Relaxed structures from a DFT study of an adatom of Cl on free-standing monolayer GaS

They can include metastable forms and reference structures, such as a clean host or a free molecule. Learned potentials proposed many of the starting structures, and made any amorphous part.

A slab (ClGa72S72, charge -1), relaxed in HSE06:
145
Lattice="21.5908 0 0 -10.7954 18.6982 0 0 0 21" pbc="T T F"
S 0 2.063 6.785
S 3.588 2.072 6.84
S 7.193 2.079 6.818
S 10.795 2.078 6.82
S 14.398 2.079 6.817
S 18.003 2.072 6.839
S -1.803 5.194 6.831
S 1.804 5.194 6.832
S 5.397 5.19 6.818
S 8.996 5.194 6.818
S 12.595 5.194 6.817
S 16.194 5.19 6.817
S -3.598 8.313 6.814
S 0 8.314 6.813
S 3.599 8.312 6.814
S 7.197 8.311 6.82
S 10.796 8.311 6.818
S 14.394 8.311 6.82
S -5.396 11.426 6.815
S -1.799 11.427 6.818
S 1.799 11.427 6.818
S 5.396 11.426 6.814
S 9 11.429 6.818
S 12.592 11.43 6.818
S -7.199 14.54 6.833
S -3.596 14.542 6.814
S 0 14.544 6.818
S 3.596 14.542 6.813
S 7.199 14.54 6.832
S 10.796 14.555 6.84
S -9.009 17.667 6.787
S -5.396 17.663 6.833
S -1.798 17.659 6.815
S 1.798 17.659 6.814
S 5.396 17.663 6.832
S 9.009 17.667 6.785
Ga 7.193 -0.001 7.883
Ga 14.398 -0.001 7.882
Ga -1.733 3.079 7.862
Ga 1.734 3.079 7.862
Ga 5.38 3.107 7.885
Ga 8.991 3.114 7.882
Ga 12.601 3.114 7.881
Ga 16.211 3.106 7.884
Ga -3.595 6.23 7.882
Ga 0 6.23 7.881
Ga 3.596 6.231 7.882
Ga 7.192 6.23 7.882
Ga 10.796 6.233 7.882
Ga 14.4 6.229 7.881
Ga -1.798 9.347 7.881
Ga 1.798 9.347 7.881
Ga -5.394 9.352 7.881
Ga 5.394 9.352 7.881
Ga 8.997 9.356 7.882
Ga 12.595 9.356 7.882
Ga -7.198 12.469 7.883
Ga -3.6 12.468 7.882
Ga 0 12.466 7.882
Ga 3.601 12.468 7.881
Ga 7.198 12.469 7.882
Ga 10.796 12.486 7.885
Ga -5.401 15.584 7.883
Ga -1.802 15.583 7.882
Ga 1.802 15.583 7.881
Ga 5.401 15.584 7.881
Ga -8.996 15.657 7.863
Ga 8.996 15.658 7.862
Ga -7.262 18.661 7.863
Ga 0 18.694 7.881
Ga 7.263 18.661 7.862
Ga 0 0 8.355
Ga 3.564 0.01 10.333
Ga 7.198 -0.001 10.34
Ga 14.394 -0.001 10.339
Ga 18.028 0.009 10.332
Ga 1.79 3.082 10.332
Ga 5.395 3.115 10.344
Ga 8.993 3.115 10.343
Ga 12.598 3.114 10.342
Ga 16.196 3.115 10.343
Ga 19.802 3.081 10.332
Ga -3.597 6.234 10.338
Ga 0 6.227 10.34
Ga 3.598 6.234 10.339
Ga 7.193 6.231 10.343
Ga 10.796 6.233 10.342
Ga 14.398 6.231 10.342
Ga -1.797 9.346 10.343
Ga 1.798 9.346 10.343
Ga -5.393 9.352 10.342
Ga 5.394 9.352 10.342
Ga 8.996 9.354 10.343
Ga 12.595 9.353 10.343
Ga -7.196 12.466 10.34
Ga -3.6 12.469 10.344
Ga 0 12.466 10.343
Ga 3.6 12.469 10.343
Ga 7.196 12.466 10.339
Ga 10.795 12.469 10.344
Ga -5.403 15.585 10.342
Ga -1.803 15.582 10.344
Ga 1.803 15.582 10.343
Ga 5.403 15.585 10.34
Ga 9.022 15.608 10.332
Ga 12.569 15.607 10.333
Ga 0 18.694 10.342
S 3.6 2.079 11.414
S 7.199 2.078 11.411
S 10.796 2.077 11.405
S 14.393 2.078 11.41
S 17.991 2.079 11.413
S -1.807 5.194 11.39
S 1.808 5.194 11.39
S 5.399 5.196 11.411
S 8.997 5.195 11.407
S 12.595 5.195 11.407
S 16.193 5.196 11.41
S -3.598 8.313 11.409
S 0 8.311 11.409
S 3.599 8.313 11.409
S 7.196 8.311 11.405
S 10.796 8.31 11.407
S 14.395 8.311 11.405
S -5.395 11.425 11.41
S -1.799 11.427 11.406
S 1.799 11.427 11.406
S 5.396 11.425 11.41
S 8.995 11.425 11.411
S 12.596 11.425 11.411
S -7.201 14.536 11.392
S -3.598 14.543 11.411
S 0 14.543 11.406
S 3.598 14.543 11.41
S 7.201 14.536 11.39
S 10.795 14.541 11.414
S -5.394 17.667 11.392
S -1.797 17.659 11.41
S 1.797 17.659 11.409
S 5.394 17.667 11.39
S 0 2.263 11.594
S -8.837 17.567 11.593
S 8.836 17.567 11.593
Ga 0 0.001 12.028
Cl 0 -0.002 14.215

A slab (ClGa72S72, charge +1), relaxed in HSE06:
145
Lattice="21.5908 0 0 -10.7954 18.6982 0 0 0 21" pbc="T T F"
S 3.617 2.088 6.783
S 7.204 2.08 6.791
S 10.796 2.078 6.785
S 14.387 2.08 6.791
S 17.974 2.089 6.783
S 0 2.187 6.797
S -1.805 5.192 6.809
S 1.805 5.192 6.81
S 5.404 5.199 6.791
S 8.999 5.195 6.784
S 12.592 5.196 6.784
S 16.187 5.199 6.79
S -3.599 8.314 6.785
S 0 8.303 6.795
S 3.599 8.313 6.785
S 7.197 8.31 6.785
S 10.795 8.308 6.783
S 14.394 8.31 6.785
S -5.395 11.425 6.785
S -1.799 11.427 6.79
S 1.8 11.427 6.79
S 5.395 11.425 6.785
S 8.995 11.419 6.79
S 12.596 11.419 6.79
S -7.201 14.539 6.808
S -3.604 14.547 6.795
S 0 14.543 6.79
S 3.605 14.547 6.795
S 7.201 14.539 6.808
S 10.796 14.522 6.782
S -8.9 17.604 6.795
S 8.901 17.605 6.795
S -5.396 17.665 6.808
S -1.796 17.658 6.785
S 1.797 17.658 6.785
S 5.396 17.666 6.808
Ga 0 0 7.013
Ga 7.222 0.006 7.862
Ga 10.796 0.002 7.855
Ga 14.369 0.006 7.862
Ga 3.677 0.061 7.906
Ga 17.914 0.061 7.906
Ga 5.431 3.136 7.863
Ga 9.007 3.124 7.855
Ga 12.584 3.124 7.855
Ga 16.16 3.136 7.863
Ga 1.891 3.153 7.908
Ga 19.7 3.153 7.908
Ga 0 6.24 7.876
Ga 7.209 6.238 7.855
Ga 10.796 6.233 7.853
Ga 14.382 6.238 7.855
Ga 3.616 6.252 7.862
Ga 17.975 6.252 7.862
Ga 5.4 9.348 7.855
Ga 8.998 9.337 7.855
Ga 12.593 9.337 7.855
Ga 16.191 9.348 7.855
Ga -1.8 9.351 7.858
Ga 1.801 9.351 7.858
Ga 7.189 12.441 7.862
Ga 10.796 12.427 7.862
Ga 14.402 12.441 7.862
Ga -3.597 12.463 7.858
Ga 0 12.466 7.857
Ga 3.597 12.463 7.858
Ga 9.01 15.484 7.906
Ga 12.581 15.483 7.906
Ga -5.391 15.578 7.875
Ga -1.796 15.582 7.858
Ga 1.797 15.582 7.858
Ga 5.391 15.578 7.875
Ga 7.218 0.003 10.323
Ga 10.796 0.002 10.318
Ga 14.374 0.003 10.323
Ga 5.425 3.132 10.331
Ga 9.006 3.123 10.318
Ga 12.585 3.124 10.318
Ga 16.166 3.132 10.331
Ga 0 6.238 10.334
Ga 3.611 6.249 10.323
Ga 7.208 6.238 10.318
Ga 10.795 6.233 10.316
Ga 14.383 6.238 10.318
Ga 17.98 6.249 10.323
Ga 5.399 9.348 10.318
Ga 8.998 9.338 10.318
Ga 12.593 9.338 10.317
Ga 16.191 9.348 10.318
Ga -1.8 9.352 10.321
Ga 1.801 9.352 10.321
Ga 7.189 12.447 10.323
Ga 10.795 12.434 10.33
Ga 14.402 12.446 10.323
Ga -3.597 12.463 10.321
Ga 0 12.466 10.318
Ga 3.597 12.463 10.321
Ga -5.394 15.58 10.334
Ga -1.796 15.582 10.321
Ga 1.797 15.582 10.321
Ga 5.394 15.58 10.334
Ga 3.63 0.042 10.364
Ga 17.961 0.042 10.364
Ga 1.85 3.123 10.366
Ga 19.74 3.123 10.365
Ga 9.017 15.534 10.364
Ga 12.574 15.534 10.363
S 3.628 2.094 11.434
S 7.209 2.081 11.388
S 10.796 2.078 11.385
S 14.382 2.081 11.388
S 17.963 2.095 11.434
S 0 2.208 11.43
S -1.814 5.208 11.39
S 1.814 5.208 11.39
S 5.406 5.203 11.388
S 9 5.196 11.386
S 12.591 5.196 11.386
S 16.185 5.203 11.388
S -3.601 8.317 11.389
S 0 8.313 11.388
S 3.601 8.317 11.389
S 7.197 8.31 11.385
S 10.795 8.307 11.386
S 14.393 8.31 11.385
S -5.393 11.421 11.389
S -1.798 11.427 11.385
S 1.799 11.427 11.385
S 5.394 11.421 11.389
S 8.993 11.415 11.387
S 12.598 11.415 11.387
S -7.192 14.524 11.389
S -3.597 14.542 11.388
S 0 14.542 11.385
S 3.597 14.542 11.388
S 7.192 14.524 11.389
S 10.796 14.509 11.433
S -8.885 17.596 11.424
S 8.885 17.596 11.425
S -5.378 17.665 11.39
S -1.792 17.659 11.389
S 1.792 17.659 11.389
S 5.379 17.665 11.39
Ga 0 0 12.085
Cl 0.001 -0.002 14.218

A slab (ClGa72S72, net moment 1 μB), relaxed in HSE06:
145
Lattice="21.5908 0 0 -10.7954 18.6982 0 0 0 21" pbc="T T F"
S 0 2.106 6.797
S 3.597 2.077 6.808
S 7.196 2.079 6.796
S 10.796 2.077 6.794
S 14.395 2.079 6.796
S 17.994 2.077 6.808
S -1.802 5.192 6.812
S 1.802 5.192 6.812
S 5.399 5.193 6.796
S 8.997 5.194 6.792
S 12.594 5.194 6.792
S 16.192 5.193 6.796
S -3.598 8.312 6.793
S 0 8.308 6.797
S 3.598 8.312 6.793
S 7.197 8.31 6.794
S 10.796 8.31 6.792
S 14.394 8.31 6.794
S -5.397 11.426 6.792
S -1.799 11.427 6.797
S 1.8 11.427 6.797
S 5.397 11.426 6.793
S 8.998 11.427 6.796
S 12.593 11.427 6.796
S -7.2 14.542 6.811
S -3.6 14.544 6.797
S 0 14.543 6.797
S 3.6 14.544 6.797
S 7.2 14.542 6.812
S 10.795 14.545 6.808
S -8.972 17.646 6.797
S 8.972 17.645 6.797
S -5.398 17.663 6.811
S -1.798 17.659 6.793
S 1.798 17.659 6.793
S 5.398 17.663 6.812
Ga 0 0 7.827
Ga 3.601 0.002 7.878
Ga 7.205 0.003 7.864
Ga 10.795 -0.001 7.859
Ga 14.386 0.003 7.864
Ga 17.99 0.002 7.878
Ga -1.802 3.117 7.878
Ga 1.802 3.117 7.878
Ga 5.401 3.118 7.865
Ga 8.997 3.118 7.859
Ga 12.594 3.118 7.859
Ga 16.19 3.118 7.866
Ga 0 6.236 7.871
Ga 3.605 6.238 7.864
Ga 7.199 6.233 7.859
Ga 10.795 6.233 7.858
Ga 14.392 6.233 7.86
Ga 17.986 6.238 7.864
Ga -5.397 9.35 7.859
Ga -1.8 9.349 7.862
Ga 1.8 9.349 7.862
Ga 5.397 9.35 7.859
Ga 8.997 9.347 7.859
Ga 12.594 9.347 7.859
Ga -3.599 12.465 7.862
Ga 0 12.466 7.862
Ga 3.599 12.465 7.862
Ga 7.195 12.457 7.864
Ga 10.796 12.462 7.865
Ga 14.396 12.457 7.864
Ga -5.395 15.581 7.871
Ga -1.799 15.582 7.862
Ga 1.8 15.582 7.862
Ga 5.395 15.581 7.871
Ga 8.997 15.579 7.877
Ga 12.594 15.579 7.877
Ga 3.602 0.028 10.338
Ga 7.206 0.001 10.323
Ga 10.795 -0.001 10.321
Ga 14.385 0.001 10.324
Ga 17.989 0.028 10.338
Ga 1.825 3.106 10.338
Ga 5.411 3.124 10.328
Ga 8.999 3.118 10.321
Ga 12.592 3.118 10.321
Ga 16.181 3.124 10.328
Ga 19.766 3.106 10.338
Ga -3.604 6.241 10.324
Ga 0 6.232 10.33
Ga 3.604 6.241 10.324
Ga 7.2 6.234 10.321
Ga 10.796 6.233 10.32
Ga 14.391 6.234 10.321
Ga -5.397 9.35 10.321
Ga -1.799 9.349 10.324
Ga 1.799 9.349 10.325
Ga 5.397 9.35 10.321
Ga 8.997 9.346 10.321
Ga 12.594 9.346 10.321
Ga -7.193 12.457 10.323
Ga -3.599 12.466 10.324
Ga 0 12.466 10.323
Ga 3.599 12.466 10.324
Ga 7.193 12.457 10.324
Ga 10.796 12.451 10.328
Ga -5.398 15.582 10.33
Ga -1.799 15.582 10.324
Ga 1.8 15.582 10.324
Ga 5.398 15.582 10.33
Ga 9.019 15.565 10.338
Ga 12.573 15.565 10.338
S 3.615 2.087 11.415
S 7.204 2.079 11.39
S 10.796 2.078 11.386
S 14.387 2.079 11.391
S 17.976 2.087 11.415
S -1.81 5.201 11.384
S 1.81 5.201 11.384
S 5.403 5.199 11.39
S 8.998 5.195 11.387
S 12.593 5.195 11.387
S 16.188 5.199 11.391
S -3.6 8.315 11.391
S 0 8.312 11.392
S 3.601 8.315 11.391
S 7.197 8.31 11.386
S 10.796 8.308 11.387
S 14.394 8.31 11.386
S -5.395 11.423 11.391
S -1.799 11.427 11.388
S 1.799 11.427 11.388
S 5.395 11.423 11.391
S 8.994 11.42 11.39
S 12.597 11.42 11.39
S -7.196 14.53 11.384
S -3.597 14.542 11.391
S 0 14.543 11.388
S 3.597 14.542 11.392
S 7.197 14.53 11.384
S 10.796 14.524 11.415
S -5.386 17.666 11.384
S -1.795 17.659 11.391
S 1.795 17.659 11.391
S 5.386 17.666 11.384
S 0 2.232 11.496
S -8.863 17.582 11.496
S 8.863 17.582 11.495
Ga 0 0 12.052
Cl 0 -0.001 14.208

A slab (ClGa72S72, net moment 1 μB), relaxed in HSE06:
145
Lattice="21.5908 0 0 -10.7954 18.6982 0 0 0 21" pbc="T T F"
S -0.008 2.101 6.798
S 3.589 2.072 6.808
S 7.189 2.075 6.796
S 10.787 2.073 6.795
S 14.386 2.074 6.798
S 17.985 2.071 6.811
S -1.81 5.188 6.812
S 1.794 5.188 6.811
S 5.391 5.188 6.797
S 8.989 5.19 6.793
S 12.586 5.189 6.793
S 16.184 5.188 6.797
S -3.607 8.307 6.793
S -0.008 8.304 6.797
S 3.59 8.307 6.793
S 7.189 8.306 6.795
S 10.787 8.305 6.793
S 14.386 8.306 6.795
S -5.405 11.421 6.793
S -1.808 11.422 6.797
S 1.791 11.422 6.797
S 5.388 11.422 6.794
S 8.989 11.421 6.798
S 12.585 11.421 6.797
S -7.208 14.537 6.811
S -3.608 14.539 6.797
S -0.008 14.538 6.797
S 3.592 14.539 6.798
S 7.192 14.537 6.815
S 10.786 14.54 6.81
S -8.98 17.64 6.798
S 8.964 17.641 6.8
S -5.406 17.658 6.811
S -1.806 17.654 6.793
S 1.79 17.654 6.794
S 5.39 17.658 6.815
Ga 10.788 18.694 7.83
Ga 1.795 3.113 7.877
Ga 5.393 3.114 7.866
Ga 8.989 3.113 7.86
Ga 12.585 3.113 7.861
Ga 16.181 3.114 7.867
Ga 19.78 3.113 7.878
Ga -0.008 6.231 7.871
Ga 3.597 6.234 7.864
Ga 7.191 6.228 7.86
Ga 10.787 6.228 7.86
Ga 14.383 6.228 7.861
Ga 17.978 6.234 7.864
Ga -1.808 9.344 7.862
Ga 1.791 9.344 7.863
Ga 5.389 9.345 7.86
Ga 8.989 9.342 7.861
Ga 12.586 9.342 7.861
Ga 16.186 9.345 7.86
Ga -3.607 12.461 7.862
Ga -0.008 12.461 7.863
Ga 3.591 12.461 7.864
Ga 7.187 12.452 7.866
Ga 10.787 12.456 7.867
Ga 14.387 12.452 7.864
Ga -5.403 15.575 7.871
Ga -1.808 15.577 7.863
Ga 1.791 15.577 7.864
Ga 5.386 15.575 7.873
Ga 8.989 15.574 7.881
Ga 12.586 15.573 7.878
Ga -7.202 18.696 7.877
Ga -3.598 18.696 7.864
Ga -0.008 18.692 7.86
Ga 3.582 18.696 7.866
Ga 7.187 18.696 7.881
Ga 3.595 0.023 10.337
Ga 17.98 0.023 10.341
Ga 1.817 3.102 10.338
Ga 5.402 3.119 10.329
Ga 8.991 3.114 10.322
Ga 12.583 3.114 10.323
Ga 16.172 3.119 10.33
Ga 19.757 3.102 10.339
Ga -0.008 6.228 10.33
Ga 3.596 6.236 10.324
Ga 7.192 6.229 10.322
Ga 10.787 6.228 10.321
Ga 14.382 6.23 10.322
Ga 17.979 6.236 10.324
Ga -1.807 9.344 10.325
Ga 1.791 9.344 10.325
Ga 5.388 9.345 10.322
Ga 8.988 9.341 10.323
Ga 12.586 9.341 10.322
Ga 16.186 9.345 10.322
Ga 10.787 12.445 10.33
Ga -3.607 12.461 10.324
Ga -0.008 12.461 10.324
Ga 3.59 12.461 10.326
Ga 7.184 12.451 10.326
Ga 14.39 12.452 10.324
Ga -5.406 15.577 10.33
Ga -1.808 15.577 10.325
Ga 1.791 15.577 10.326
Ga 5.389 15.577 10.333
Ga 9.01 15.56 10.341
Ga 12.565 15.559 10.338
Ga -3.597 18.694 10.323
Ga -0.008 18.692 10.322
Ga 3.58 18.694 10.326
S 3.607 2.082 11.415
S 7.196 2.074 11.391
S 10.787 2.072 11.387
S 14.378 2.075 11.393
S 17.968 2.083 11.417
S -1.819 5.197 11.385
S 1.802 5.196 11.384
S 5.394 5.195 11.391
S 8.99 5.19 11.388
S 12.584 5.19 11.388
S 16.18 5.195 11.392
S -3.608 8.31 11.391
S -0.008 8.307 11.392
S 3.592 8.31 11.391
S 7.188 8.305 11.387
S 10.787 8.303 11.388
S 14.386 8.306 11.387
S -5.403 11.418 11.391
S -1.807 11.422 11.388
S 1.79 11.422 11.389
S 5.386 11.418 11.392
S 8.986 11.414 11.393
S 12.589 11.415 11.392
S -7.204 14.525 11.384
S -3.606 14.537 11.392
S -0.009 14.538 11.389
S 3.588 14.537 11.394
S 7.187 14.524 11.386
S 10.788 14.519 11.417
S -5.394 17.66 11.384
S -1.803 17.654 11.391
S 1.786 17.654 11.392
S 5.377 17.66 11.387
S -0.008 2.225 11.491
S -8.872 17.578 11.49
S 8.854 17.577 11.498
Ga 10.786 18.693 12.052
Cl 10.792 18.696 14.207

A slab (ClGa72S72, charge -1), relaxed in HSE06:
145
Lattice="21.5908 0 0 -10.7954 18.6982 0 0 0 21" pbc="T T F"
S 0 2.067 6.784
S 3.586 2.071 6.84
S 7.192 2.078 6.811
S 10.796 2.077 6.81
S 14.399 2.078 6.811
S 18.005 2.07 6.839
S -1.803 5.194 6.828
S 1.803 5.194 6.828
S 5.396 5.19 6.81
S 8.996 5.194 6.807
S 12.595 5.194 6.807
S 16.195 5.189 6.81
S -3.599 8.311 6.805
S 0 8.312 6.805
S 3.599 8.311 6.805
S 7.197 8.311 6.81
S 10.796 8.311 6.807
S 14.394 8.311 6.81
S -5.397 11.426 6.805
S -1.8 11.427 6.808
S 1.8 11.427 6.808
S 5.397 11.426 6.805
S 8.999 11.431 6.811
S 12.592 11.431 6.811
S -7.199 14.54 6.829
S -3.597 14.542 6.806
S 0 14.544 6.808
S 3.597 14.542 6.806
S 7.199 14.54 6.828
S 10.795 14.557 6.84
S -9.007 17.666 6.787
S -5.396 17.663 6.829
S -1.798 17.659 6.806
S 1.798 17.659 6.806
S 5.396 17.663 6.828
S 9.005 17.664 6.783
Ga 7.194 -0.001 7.876
Ga 14.397 -0.001 7.876
Ga -1.732 3.08 7.862
Ga 1.733 3.08 7.863
Ga 5.38 3.106 7.879
Ga 8.99 3.113 7.872
Ga 12.601 3.113 7.872
Ga 16.211 3.106 7.879
Ga -3.595 6.231 7.876
Ga 0 6.229 7.876
Ga 3.596 6.231 7.876
Ga 7.191 6.229 7.872
Ga 10.796 6.233 7.871
Ga 14.4 6.229 7.872
Ga -1.798 9.346 7.871
Ga 1.798 9.346 7.871
Ga -5.394 9.351 7.871
Ga 5.394 9.351 7.871
Ga 8.997 9.356 7.872
Ga 12.595 9.356 7.872
Ga -7.197 12.469 7.876
Ga -3.601 12.468 7.871
Ga 0 12.466 7.871
Ga 3.601 12.468 7.872
Ga 7.197 12.469 7.876
Ga 10.795 12.486 7.879
Ga -5.401 15.584 7.877
Ga -1.803 15.582 7.872
Ga 1.803 15.582 7.872
Ga 5.401 15.584 7.877
Ga -8.995 15.658 7.863
Ga 8.994 15.658 7.862
Ga -7.262 18.66 7.863
Ga 0 18.694 7.872
Ga 7.262 18.659 7.862
Ga 21.587 0.001 8.352
Ga 3.566 0.01 10.333
Ga 7.198 -0.001 10.333
Ga 14.393 -0.001 10.333
Ga 18.026 0.01 10.332
Ga 1.791 3.084 10.333
Ga 5.397 3.116 10.337
Ga 8.993 3.114 10.333
Ga 12.598 3.114 10.333
Ga 16.195 3.115 10.338
Ga 19.801 3.083 10.332
Ga -3.598 6.234 10.333
Ga 0 6.229 10.335
Ga 3.598 6.234 10.333
Ga 7.194 6.231 10.333
Ga 10.796 6.233 10.331
Ga 14.398 6.231 10.333
Ga -1.798 9.347 10.333
Ga 1.798 9.347 10.333
Ga -5.394 9.352 10.332
Ga 5.394 9.351 10.332
Ga 8.996 9.353 10.333
Ga 12.595 9.353 10.333
Ga -7.195 12.465 10.333
Ga -3.6 12.468 10.334
Ga 0 12.466 10.331
Ga 3.601 12.468 10.334
Ga 7.195 12.465 10.333
Ga 10.796 12.468 10.338
Ga -5.402 15.584 10.336
Ga -1.802 15.582 10.334
Ga 1.803 15.582 10.334
Ga 5.402 15.585 10.336
Ga 9.021 15.606 10.332
Ga 12.57 15.606 10.332
Ga 0 18.694 10.333
S 3.602 2.08 11.411
S 7.2 2.078 11.404
S 10.796 2.077 11.396
S 14.391 2.078 11.404
S 17.989 2.079 11.41
S -1.807 5.196 11.387
S 1.808 5.197 11.387
S 5.4 5.197 11.404
S 8.997 5.195 11.397
S 12.594 5.195 11.397
S 16.192 5.196 11.403
S -3.599 8.314 11.401
S 0 8.313 11.401
S 3.599 8.314 11.401
S 7.196 8.311 11.395
S 10.796 8.309 11.397
S 14.395 8.311 11.395
S -5.394 11.424 11.401
S -1.799 11.427 11.395
S 1.799 11.427 11.395
S 5.395 11.424 11.401
S 8.995 11.424 11.404
S 12.596 11.424 11.404
S -7.2 14.535 11.388
S -3.596 14.542 11.402
S 0 14.542 11.396
S 3.597 14.542 11.402
S 7.2 14.535 11.387
S 10.795 14.54 11.411
S -5.391 17.666 11.388
S -1.796 17.658 11.402
S 1.796 17.658 11.402
S 5.392 17.666 11.387
S 0 2.262 11.595
S -8.837 17.568 11.593
S 8.837 17.567 11.594
Ga 0 0 12.029
Cl 0.001 -0.002 14.217

A slab (ClGa72S72, charge +1), relaxed in rev-vdW-DF2:
145
Lattice="21.6599 0 0 -10.83 18.7581 0 0 0 21" pbc="T T F"
S 8.897 17.644 7.042
S 7.131 14.49 7.066
S 5.284 17.69 7.069
S 18.054 2.177 7.199
S 10.912 14.547 7.196
S 3.549 14.555 7.219
S 10.801 2.088 7.311
S 14.417 2.102 7.267
S 9.01 5.203 7.331
S 12.626 5.218 7.307
S 16.239 5.235 7.306
S -3.609 8.334 7.331
S 3.585 8.292 7.337
S 7.208 8.311 7.31
S 10.831 8.326 7.306
S 14.441 8.338 7.318
S 1.774 11.431 7.298
S 5.382 11.409 7.262
S 9.028 11.435 7.265
S 12.654 11.446 7.304
S -5.417 11.465 7.33
S -1.822 11.453 7.331
S -0.044 14.58 7.298
S -1.856 17.718 7.336
S 1.742 17.716 7.262
S 3.573 2.064 7.443
S 7.187 2.081 7.372
S 1.777 5.135 7.428
S -1.797 5.192 7.376
S 5.394 5.184 7.372
S -0.009 8.303 7.355
S -7.233 14.607 7.376
S -3.644 14.6 7.354
S -5.494 17.731 7.428
S -0.04 2.001 7.568
S -9.117 17.725 7.567
Ga 17.899 0.015 8.059
Ga 8.962 15.495 8.056
Ga 5.383 15.614 8.211
Ga 3.588 12.483 8.349
Ga 7.191 12.472 8.304
Ga 10.833 12.481 8.35
Ga 1.774 15.625 8.349
Ga 10.556 18.6 8.313
Ga 3.566 18.751 8.306
Ga 10.796 0.004 8.399
Ga 9.014 3.127 8.432
Ga 12.614 3.133 8.386
Ga 16.225 3.141 8.352
Ga 7.214 6.244 8.432
Ga 10.822 6.249 8.409
Ga 14.428 6.257 8.407
Ga 18.039 6.26 8.427
Ga 5.4 9.349 8.399
Ga -1.81 9.373 8.433
Ga 1.794 9.364 8.426
Ga 9.019 9.358 8.385
Ga 12.633 9.367 8.406
Ga 16.242 9.378 8.419
Ga -3.617 12.504 8.432
Ga -0.013 12.498 8.403
Ga 14.44 12.492 8.425
Ga -1.823 15.631 8.425
Ga 7.197 0.003 8.466
Ga 5.409 3.124 8.494
Ga 19.788 3.14 8.495
Ga -0.008 6.243 8.486
Ga 3.599 6.232 8.467
Ga -5.427 15.63 8.485
Ga 12.612 15.569 8.494
Ga 3.593 0.029 8.595
Ga 1.821 3.098 8.595
Ga 17.961 0.132 10.496
Ga 9.093 15.492 10.493
S 9.575 18.032 10.479
Ga 5.45 15.652 10.675
Ga 12.639 3.128 10.846
Ga 16.249 3.131 10.821
Ga 9.028 9.383 10.845
Ga 3.625 12.521 10.807
Ga 7.239 12.547 10.772
Ga 10.835 12.508 10.819
Ga 1.826 15.637 10.807
Ga 3.655 18.754 10.774
Ga 7.257 0.004 10.925
Ga 10.859 0.005 10.859
Ga 9.043 3.133 10.893
Ga -3.613 6.265 10.886
Ga 0.005 6.267 10.944
Ga 3.631 6.284 10.926
Ga 7.234 6.267 10.893
Ga 10.834 6.256 10.871
Ga 14.436 6.252 10.868
Ga -5.414 9.38 10.88
Ga -1.801 9.386 10.894
Ga 1.816 9.395 10.886
Ga 5.433 9.403 10.859
Ga 12.631 9.378 10.867
Ga -7.211 12.497 10.885
Ga -3.602 12.506 10.893
Ga 0.013 12.513 10.863
Ga -5.4 15.63 10.942
Ga -1.786 15.633 10.886
Ga 3.655 0.04 11.047
Ga -1.81 3.136 10.959
Ga 1.862 3.147 11.046
Ga 5.448 3.146 10.958
Ga -9.02 15.625 10.957
S 3.683 14.632 11.846
S 7.296 14.713 11.781
S 5.559 17.721 11.782
S 18.047 1.985 11.904
S 14.464 2.06 11.896
S 1.837 11.496 11.945
S 5.452 11.525 11.901
S 9.016 11.498 11.894
S 0.044 14.602 11.945
S 10.741 14.638 11.901
S 1.876 17.718 11.901
S 7.258 2.091 12.017
S 10.859 2.081 11.961
S -1.826 5.228 12.018
S 5.439 5.241 12.017
S 9.04 5.22 11.979
S 12.641 5.202 11.956
S 16.247 5.186 11.951
S -3.613 8.342 11.981
S 10.825 8.348 11.956
S 14.436 8.336 11.964
S 0.009 8.364 11.999
S 3.635 8.383 11.983
S 7.232 8.365 11.961
S -5.413 11.459 11.981
S -1.787 11.474 11.974
S 12.614 11.479 11.95
S -7.216 14.564 12.015
S -3.583 14.585 11.999
S -5.355 17.711 12.049
S -1.753 17.715 11.983
S 3.664 2.116 12.128
S 1.831 5.266 12.051
S 0.02 2.291 12.238
S -8.836 17.63 12.242
Ga 10.819 18.752 12.309
Cl 9.611 18.054 13.958
